Relaxed structures from a DFT study of a free-standing (100) film of 8 cation layers cut from tetragonal (P42/nmc) Hf0.5Zr0.5O2; indexed on a 3.6 × 3.6 × 5.2 Å cell, Hf and Zr in alternate planes, with 2 H2O taken up on each face per 37 Å² cell

They can include metastable forms, forms that only their symmetry keeps from distorting, and reference structures, such as a clean host or a free molecule. Many lattices were held, and may come from another functional. Learned potentials proposed many of the starting structures, and made any amorphous part.

A film (8 H, 8 Hf, 36 O and 8 Zr atoms), relaxed in r2SCAN+rVV10:
60
Lattice="5.1805 0 0 0 7.1601 0 0 0 31.5" pbc="T T F"
H 2.847 0.102 6.99
H 1.353 3.869 6.997
O 2.173 4.108 7.44
H 2.252 5.127 7.418
O 2.478 6.679 7.657
H 4.373 5.201 8.519
O 1.008 1.849 9.322
O 4.067 4.822 9.346
O 3.51 1.815 9.446
Hf 2.181 0.199 9.598
Zr 2.254 3.54 9.674
O 1.404 5.439 9.748
Hf 4.818 1.812 10.992
O 3.532 7.013 11.114
Zr 5.079 5.376 11.245
O 0.901 0.185 11.323
O 0.882 3.452 11.312
O 3.488 3.606 11.337
O 1.441 5.365 12.925
O 4.153 1.675 12.96
Zr 2.541 0.013 13.093
O 4.039 5.409 13.102
Hf 2.508 3.619 13.161
O 1.622 1.82 13.306
Zr 5.178 1.785 14.77
O 3.636 3.538 14.835
Hf 5.129 5.375 14.835
O 1.037 7.092 14.795
O 3.636 0.038 14.881
O 1.036 3.656 14.888
O 1.551 1.719 16.609
O 4.132 5.338 16.617
Hf 2.638 0 16.662
O 4.132 1.838 16.662
Zr 2.59 3.59 16.727
O 1.551 5.443 16.703
O 0.965 3.555 18.191
Hf 0.079 1.756 18.336
Zr 0.047 5.361 18.405
O 3.729 7.127 18.395
O 3.615 3.7 18.537
O 1.147 0.01 18.572
O 4.279 1.768 20.16
O 1.705 1.924 20.186
O 1.685 5.19 20.175
Zr 2.689 -0.001 20.252
O 4.234 5.522 20.384
Hf 2.949 3.563 20.505
O 1.183 7.096 21.749
Zr 0.333 1.835 21.822
Hf 0.405 5.176 21.9
O 4.256 3.56 22.052
O 3.701 0.552 22.151
O 1.578 3.526 22.175
H 3.394 0.175 22.979
O 0.11 5.857 23.841
H 0.336 0.249 24.079
O 0.416 1.268 24.056
H 1.235 1.508 24.5
H 4.924 5.274 24.51

A film (8 H, 8 Hf, 36 O and 8 Zr atoms), relaxed in r2SCAN+rVV10:
60
Lattice="5.1805 0 0 0 7.1601 0 0 0 31.7" pbc="T T F"
H 2.856 0.101 7.017
H 1.357 3.869 7.033
H 2.261 5.126 7.448
O 2.18 4.106 7.471
O 2.491 6.678 7.686
H 4.379 5.202 8.549
O 1.017 1.85 9.35
O 4.079 4.817 9.376
O 3.52 1.816 9.474
Hf 2.191 0.2 9.625
Zr 2.263 3.54 9.706
O 1.415 5.44 9.78
Hf 4.827 1.812 11.02
O 3.545 7.013 11.138
O 0.893 3.45 11.343
Zr 5.088 5.376 11.277
O 0.915 0.188 11.354
O 3.499 3.607 11.368
O 4.159 1.672 12.986
O 1.446 5.365 12.951
Zr 2.548 0.015 13.117
O 4.044 5.412 13.13
Hf 2.513 3.619 13.188
O 1.628 1.821 13.338
Zr 0.001 1.785 14.799
O 1.043 7.091 14.821
O 3.641 0.041 14.909
O 3.642 3.537 14.861
O 1.041 3.658 14.915
Hf 5.134 5.376 14.864
O 1.549 1.72 16.632
O 4.13 5.341 16.642
Hf 2.638 0 16.687
O 4.129 1.837 16.69
O 1.549 5.443 16.73
Zr 2.59 3.59 16.752
O 0.965 3.554 18.219
Hf 0.078 1.756 18.361
Zr 0.043 5.356 18.43
O 3.725 7.127 18.427
O 1.14 0.009 18.593
O 3.608 3.706 18.56
O 4.291 1.789 20.184
O 1.713 1.914 20.211
O 1.681 5.199 20.202
Zr 2.677 7.15 20.271
O 4.232 5.503 20.409
Hf 2.95 3.563 20.537
Zr 0.333 1.834 21.847
O 1.171 7.098 21.797
Hf 0.392 5.178 21.933
O 3.683 0.529 22.148
O 4.244 3.551 22.108
O 1.567 3.532 22.179
H 3.248 0.269 22.964
O 0.105 5.834 23.883
H 0.3 0.213 24.091
O 0.459 1.227 24.066
H 4.862 5.271 24.533
H 5.025 1.634 24.683

A film (8 H, 8 Hf, 36 O and 8 Zr atoms), relaxed in r2SCAN+rVV10:
60
Lattice="5.1805 0 0 0 7.1601 0 0 0 31.6" pbc="T T F"
H 2.835 0.102 6.984
H 1.35 3.868 7.006
O 2.172 4.11 7.444
H 2.25 5.13 7.421
O 2.472 6.681 7.656
H 4.386 5.194 8.518
O 1.013 1.853 9.323
O 4.075 4.82 9.346
O 3.516 1.816 9.447
Hf 2.186 0.203 9.597
Zr 2.26 3.541 9.677
O 1.411 5.441 9.753
Hf 4.823 1.815 10.995
O 3.54 7.013 11.111
Zr 5.084 5.378 11.244
O 0.91 0.19 11.323
O 0.889 3.453 11.317
O 3.494 3.607 11.339
O 1.439 5.372 12.927
O 4.163 1.667 12.961
Zr 2.546 0.018 13.09
O 4.04 5.409 13.099
Hf 2.508 3.628 13.162
O 1.635 1.824 13.311
Zr 0.005 1.791 14.776
O 3.638 3.544 14.834
Hf 5.127 5.382 14.83
O 1.04 7.097 14.801
O 3.64 0.025 14.881
O 1.037 3.665 14.885
O 1.536 1.74 16.607
O 4.145 1.829 16.643
O 4.148 5.326 16.635
Hf 2.636 0.042 16.658
Zr 2.595 3.568 16.726
O 1.596 5.452 16.698
O 0.974 3.571 18.204
O 3.719 0.043 18.394
Hf 0.008 1.803 18.401
Zr 0.101 5.397 18.351
O 3.622 3.501 18.539
O 1.135 0.055 18.572
Zr 2.689 0.026 20.249
O 1.714 1.982 20.221
O 1.685 5.259 20.175
O 4.266 5.427 20.183
O 4.261 1.677 20.344
Hf 2.941 3.624 20.509
O 1.194 0.053 21.748
Hf 0.313 5.35 21.817
Zr 0.405 1.992 21.927
O 4.237 3.633 22.063
O 1.554 3.69 22.176
O 3.752 6.733 22.156
H 3.302 6.933 22.98
O 0.268 1.295 23.912
O 0.397 5.879 24.011
H 0.373 6.91 24.069
H 1.178 5.568 24.479
H 5.094 1.841 24.616
